Relaxed structures: P42/mnm MgF2(100) on P-3m1 PtS2(0001)

4 cells of MgF2(100) on 5 of PtS2(0001), with [001] along [1-100]; the film is strained by +1.8% and −3.1% in the plane and +1.3% along its normal. The learned potential PET-MAD placed the film on the substrate, for up to three pairs of terminations. DFT then relaxed up to 6 Å on each side of the interface, with the rest of the substrate held and the rest of the film rigid, and the same atoms of each slab alone.

The interface (64 F, 32 Mg, 25 Pt and 50 S atoms), relaxed in r2SCAN+rVV10:
171
Lattice="0 6.1594 0 -8.8903 -3.0797 0 0 0 57.6" pbc="T T F"
S -7.116 -2.06 7.028
S -5.338 1.02 7.028
S -1.782 1.02 7.028
S -3.56 4.1 7.028
S -0.004 4.1 7.028
Pt -7.116 -0.008 8.264
Pt -3.56 -0.008 8.264
Pt -5.338 3.072 8.264
Pt -1.782 3.072 8.264
Pt -0.004 6.152 8.264
S -5.338 -1.031 9.477
S -7.116 2.048 9.477
S -3.56 2.048 9.477
S -0.004 2.048 9.477
S -1.782 5.128 9.477
S -7.112 -2.053 12.111
S -5.334 1.027 12.111
S -1.778 1.027 12.111
S -3.556 4.106 12.111
S 0 4.106 12.111
Pt -7.112 0 13.336
Pt -3.556 0 13.336
Pt 0 0 13.336
Pt -5.334 3.08 13.336
Pt -1.778 3.08 13.336
S -5.334 -1.027 14.561
S -7.112 2.053 14.561
S -3.556 2.053 14.561
S 0 2.053 14.561
S -1.778 5.133 14.561
S -7.112 -2.053 17.204
S -5.334 1.027 17.204
S -1.778 1.027 17.204
S -3.556 4.106 17.204
S 0 4.106 17.204
Pt -7.112 0 18.429
Pt -3.556 0 18.429
Pt 0 0 18.429
Pt -5.334 3.08 18.429
Pt -1.778 3.08 18.429
S -5.334 -1.027 19.654
S -7.112 2.053 19.654
S -3.556 2.053 19.654
S 0 2.053 19.654
S -1.778 5.133 19.654
S -7.112 -2.053 22.298
S -5.334 1.027 22.298
S -1.778 1.027 22.298
S -3.556 4.106 22.298
S 0 4.106 22.298
Pt -7.112 0 23.523
Pt -3.556 0 23.523
Pt 0 0 23.523
Pt -5.334 3.08 23.523
Pt -1.778 3.08 23.523
S -5.334 -1.027 24.748
S -7.112 2.053 24.748
S -3.556 2.053 24.748
S 0 2.053 24.748
S -1.778 5.133 24.748
S -7.111 -2.049 27.405
S -8.885 1.041 27.389
S -5.324 1.038 27.399
S -1.773 1.029 27.399
S -3.564 4.118 27.396
Pt -8.888 -3.07 28.623
Pt -7.109 0.01 28.608
Pt -3.554 0.008 28.62
Pt -5.33 3.091 28.624
Pt -1.775 3.091 28.601
S -3.533 2.06 29.836
S -0.002 2.063 29.824
S -5.347 -1.017 29.853
S -7.103 2.06 29.859
S -1.782 5.138 29.862
F -4.181 3.655 32.345
F -8.644 -2.526 32.368
F -4.216 0.548 32.371
F -8.636 0.564 32.352
Mg -7.923 2.098 33.246
Mg -3.498 2.101 33.237
Mg -7.94 -0.98 33.256
Mg -3.479 -0.978 33.258
F -2.404 0.568 34.041
F -6.847 3.644 34.048
F -6.854 0.557 34.052
F -2.408 3.635 34.051
F -4.677 -0.98 34.779
F -4.685 2.103 34.767
F -0.237 2.103 34.778
F -0.235 5.179 34.77
Mg -5.646 0.561 35.597
Mg -1.201 0.561 35.595
Mg -5.647 3.641 35.599
Mg -1.203 3.641 35.599
F -6.586 -0.978 36.459
F -6.586 2.101 36.458
F -2.141 2.1 36.46
F -2.142 5.182 36.456
F -8.802 -2.519 37.071
F -8.803 0.562 37.073
F -4.358 0.562 37.072
F -4.357 3.641 37.073
Mg -7.877 -0.978 37.942
Mg -3.432 -0.978 37.942
Mg -7.877 2.102 37.942
Mg -3.432 2.101 37.942
F -6.977 0.558 38.83
F -2.532 0.558 38.83
F -6.977 3.638 38.83
F -2.532 3.638 38.83
F -4.755 -0.978 39.376
F -4.755 2.102 39.376
F -0.31 2.102 39.376
F -0.31 5.181 39.376
Mg -5.654 0.564 40.264
Mg -1.209 0.564 40.264
Mg -5.654 3.644 40.264
Mg -1.209 3.644 40.264
F -6.555 -0.974 41.152
F -6.555 2.106 41.152
F -2.11 2.106 41.152
F -2.11 5.186 41.152
F -8.777 -2.516 41.698
F -8.777 0.564 41.698
F -4.332 0.564 41.698
F -4.332 3.644 41.698
Mg -7.877 -0.978 42.587
Mg -3.432 -0.978 42.587
Mg -7.877 2.102 42.587
Mg -3.432 2.101 42.587
F -6.977 0.558 43.474
F -2.532 0.558 43.474
F -6.977 3.638 43.474
F -2.532 3.638 43.474
F -4.755 -0.978 44.021
F -4.755 2.102 44.021
F -0.31 2.102 44.021
F -0.31 5.181 44.021
Mg -5.654 0.564 44.908
Mg -1.209 0.564 44.908
Mg -5.654 3.644 44.908
Mg -1.209 3.644 44.908
F -6.576 -0.977 45.784
F -6.576 2.103 45.784
F -2.131 2.103 45.784
F -2.131 5.182 45.784
F -8.804 -2.517 46.38
F -8.804 0.563 46.38
F -4.359 0.563 46.38
F -4.359 3.642 46.38
Mg -7.875 -0.977 47.247
Mg -3.43 -0.977 47.247
Mg -7.875 2.102 47.247
Mg -3.43 2.102 47.247
F -6.92 0.562 48.097
F -2.475 0.562 48.097
F -6.92 3.642 48.097
F -2.475 3.642 48.097
F -4.644 -0.976 48.785
F -4.644 2.103 48.785
F -0.199 2.103 48.785
F -0.199 5.183 48.785
Mg -5.714 0.562 49.616
Mg -1.269 0.562 49.616
Mg -5.714 3.642 49.616
Mg -1.269 3.642 49.616
F -6.344 -0.979 50.565
F -6.344 2.101 50.565
F -1.899 2.101 50.565
F -1.899 5.181 50.565

The strained slab of P42/mnm MgF2(100) alone (64 F and 32 Mg atoms), relaxed in r2SCAN+rVV10:
96
Lattice="0 6.1594 0 -8.8903 -3.0797 0 0 0 32" pbc="T T F"
F -8.579 -2.516 6.878
F -8.579 0.564 6.878
F -4.134 0.564 6.878
F -4.134 3.644 6.878
Mg -7.937 -0.976 7.809
Mg -3.492 -0.976 7.809
Mg -7.937 2.104 7.809
Mg -3.492 2.104 7.809
F -6.866 0.564 8.639
F -2.421 0.564 8.639
F -6.866 3.644 8.639
F -2.421 3.644 8.639
F -4.696 -0.976 9.327
F -4.696 2.104 9.327
F -0.251 2.104 9.327
F -0.251 5.184 9.327
Mg -5.65 0.564 10.171
Mg -1.205 0.564 10.171
Mg -5.65 3.644 10.171
Mg -1.205 3.644 10.171
F -6.578 -0.976 11.043
F -6.578 2.104 11.043
F -2.133 2.104 11.043
F -2.133 5.184 11.043
F -8.8 -2.515 11.643
F -8.8 0.565 11.643
F -4.355 0.565 11.643
F -4.355 3.644 11.643
Mg -7.877 -0.975 12.517
Mg -3.432 -0.975 12.517
Mg -7.877 2.105 12.517
Mg -3.432 2.105 12.517
F -6.977 0.562 13.405
F -2.532 0.562 13.405
F -6.977 3.641 13.405
F -2.532 3.641 13.405
F -4.755 -0.975 13.951
F -4.755 2.105 13.951
F -0.31 2.105 13.951
F -0.31 5.185 13.951
Mg -5.655 0.567 14.838
Mg -1.21 0.567 14.838
Mg -5.655 3.647 14.838
Mg -1.21 3.647 14.838
F -6.555 -0.971 15.727
F -6.555 2.109 15.727
F -2.11 2.109 15.727
F -2.11 5.189 15.727
F -8.778 -2.513 16.273
F -8.778 0.567 16.273
F -4.332 0.567 16.273
F -4.332 3.647 16.273
Mg -7.877 -0.975 17.162
Mg -3.432 -0.975 17.162
Mg -7.877 2.105 17.162
Mg -3.432 2.105 17.162
F -6.977 0.562 18.049
F -2.532 0.562 18.049
F -6.977 3.641 18.049
F -2.532 3.641 18.049
F -4.755 -0.975 18.596
F -4.755 2.105 18.596
F -0.31 2.105 18.596
F -0.31 5.185 18.596
Mg -5.655 0.567 19.483
Mg -1.21 0.567 19.483
Mg -5.655 3.647 19.483
Mg -1.21 3.647 19.483
F -6.576 -0.974 20.359
F -6.576 2.106 20.359
F -2.131 2.106 20.359
F -2.131 5.186 20.359
F -8.804 -2.514 20.955
F -8.804 0.566 20.955
F -4.359 0.566 20.955
F -4.359 3.646 20.955
Mg -7.876 -0.974 21.822
Mg -3.431 -0.974 21.822
Mg -7.876 2.106 21.822
Mg -3.431 2.105 21.822
F -6.92 0.565 22.672
F -2.475 0.565 22.672
F -6.92 3.645 22.672
F -2.475 3.645 22.672
F -4.645 -0.973 23.36
F -4.645 2.107 23.36
F -0.2 2.107 23.36
F -0.2 5.186 23.36
Mg -5.715 0.565 24.191
Mg -1.269 0.565 24.191
Mg -5.715 3.645 24.191
Mg -1.269 3.645 24.191
F -6.345 -0.975 25.139
F -6.345 2.104 25.139
F -1.899 2.104 25.139
F -1.899 5.184 25.139
